Relaxed structures: Cmcm TaB(001) on Fm-3m Cu(111)

3 cells of TaB(001) on 8 of Cu(111), with [310] along [2-31]; the film is strained by +2.8% and +0.9% in the plane and −0.9% along its normal. The learned potential PET-MAD placed the film on the substrate, for up to three pairs of terminations. DFT then relaxed up to 6 Å on each side of the interface, with the rest of the substrate held and the rest of the film rigid, and the same atoms of each slab alone.

The interface (24 B, 48 Cu and 24 Ta atoms), relaxed in r2SCAN+rVV10:
96
Lattice="-1.262 6.5574 0 -6.3098 -2.1858 0 0 0 38.4" pbc="T T F"
Cu -5.047 -1.462 7.64
Cu -6.309 0.724 7.64
Cu -3.785 0.724 7.64
Cu -1.261 0.724 7.64
Cu -5.047 2.909 7.64
Cu -2.523 2.909 7.64
Cu -3.785 5.095 7.64
Cu -1.261 5.095 7.64
Cu -6.31 -0.734 9.667
Cu -3.786 -0.734 9.667
Cu -5.048 1.452 9.667
Cu -2.524 1.452 9.667
Cu -6.31 3.638 9.667
Cu -3.786 3.638 9.667
Cu -1.262 3.638 9.667
Cu -2.524 5.823 9.667
Cu -6.305 -2.184 11.7
Cu -5.043 0.002 11.7
Cu -2.519 0.002 11.7
Cu -6.305 2.188 11.7
Cu -3.781 2.188 11.7
Cu -1.257 2.188 11.7
Cu -5.043 4.374 11.7
Cu -2.519 4.374 11.7
Cu -5.054 -1.451 13.687
Cu -3.778 0.76 13.737
Cu -5.008 2.897 13.739
Cu -3.749 5.08 13.739
Cu -1.283 5.083 13.737
Cu -1.284 0.717 13.771
Cu -6.308 0.758 13.771
Cu -2.507 2.908 13.818
Cu -3.744 -0.713 15.624
Cu -6.3 3.6 15.623
Cu -6.318 -0.722 15.714
Cu -5.028 1.406 15.916
Cu -2.515 1.446 15.912
Cu -1.246 3.642 15.911
Cu -3.836 3.673 15.9
Cu -2.468 5.84 15.918
Cu -4.913 -1.536 17.458
Cu -2.781 -0.397 17.819
Cu -6.097 2.605 17.819
Cu -1.083 2.08 17.896
Cu -2.516 4.253 17.949
Cu -3.682 2.238 17.951
Cu -5.052 0.443 18.741
Cu -1.65 6.336 18.741
B -6.501 -0.62 19.924
B -4.825 2.258 19.911
Ta -5.439 4.595 19.885
B -3.108 5.232 19.911
Ta -2.549 0.99 19.961
Ta -0.872 3.894 19.961
B -2.743 -0.841 21.441
B -5.694 2.792 21.441
Ta -3.288 3.353 21.399
Ta -4.962 0.415 21.455
B -1.064 2.069 21.458
Ta -1.581 6.272 21.455
B -6.46 -0.645 23.021
Ta -2.532 0.97 23.018
B -4.772 2.266 23.01
Ta -0.847 3.889 23.018
Ta -5.471 4.613 23.004
B -3.089 5.181 23.01
B -2.718 -0.865 24.574
Ta -4.966 0.436 24.574
B -1.036 2.052 24.578
B -5.661 2.781 24.574
Ta -3.282 3.35 24.566
Ta -1.601 6.265 24.574
B -6.455 -0.642 26.132
Ta -2.538 0.973 26.132
B -4.772 2.272 26.132
Ta -0.856 3.888 26.132
Ta -5.483 4.616 26.132
B -3.09 5.187 26.132
B -2.724 -0.862 27.683
Ta -4.964 0.435 27.694
B -1.041 2.053 27.683
B -5.668 2.781 27.683
Ta -3.281 3.349 27.694
Ta -1.598 6.263 27.694
B -6.426 -0.666 29.224
B -4.743 2.248 29.224
B -3.061 5.162 29.224
Ta -2.538 0.976 29.314
Ta -0.856 3.891 29.314
Ta -5.483 4.619 29.314
B -2.633 -0.911 30.726
B -0.95 2.003 30.726
B -5.577 2.732 30.726
Ta -5.02 0.465 30.768
Ta -3.338 3.38 30.768
Ta -1.655 6.294 30.768

The strained slab of Cmcm TaB(001) alone (24 B and 24 Ta atoms), relaxed in r2SCAN+rVV10:
48
Lattice="-1.262 6.5574 0 -6.3098 -2.1858 0 0 0 24" pbc="T T F"
B -6.526 -0.611 6.64
Ta -2.46 0.928 6.636
B -4.843 2.303 6.64
Ta -0.778 3.842 6.636
Ta -5.405 4.571 6.636
B -3.16 5.218 6.64
Ta -4.933 0.413 8.049
Ta -3.251 3.327 8.049
Ta -1.568 6.242 8.049
B -2.733 -0.858 8.143
B -1.05 2.057 8.143
B -5.678 2.785 8.143
B -6.434 -0.664 9.668
Ta -2.505 0.953 9.662
B -4.752 2.251 9.668
Ta -0.823 3.868 9.662
Ta -5.45 4.596 9.662
B -3.069 5.165 9.668
B -2.698 -0.879 11.234
Ta -4.947 0.421 11.215
B -1.015 2.035 11.234
B -5.642 2.764 11.234
Ta -3.264 3.336 11.215
Ta -1.582 6.25 11.215
B -6.435 -0.657 12.78
Ta -2.519 0.958 12.78
B -4.753 2.257 12.78
Ta -0.836 3.872 12.78
Ta -5.463 4.601 12.78
B -3.07 5.171 12.78
B -2.704 -0.877 14.331
Ta -4.944 0.419 14.342
B -1.021 2.037 14.331
B -5.649 2.766 14.331
Ta -3.261 3.334 14.342
Ta -1.579 6.248 14.342
B -6.407 -0.682 15.872
B -4.724 2.232 15.872
B -3.041 5.147 15.872
Ta -2.519 0.961 15.962
Ta -0.836 3.875 15.962
Ta -5.463 4.604 15.962
Ta -5.001 0.45 17.416
B -0.931 1.987 17.374
B -5.558 2.716 17.374
Ta -3.318 3.365 17.416
B -3.875 5.63 17.374
Ta -1.636 6.279 17.416
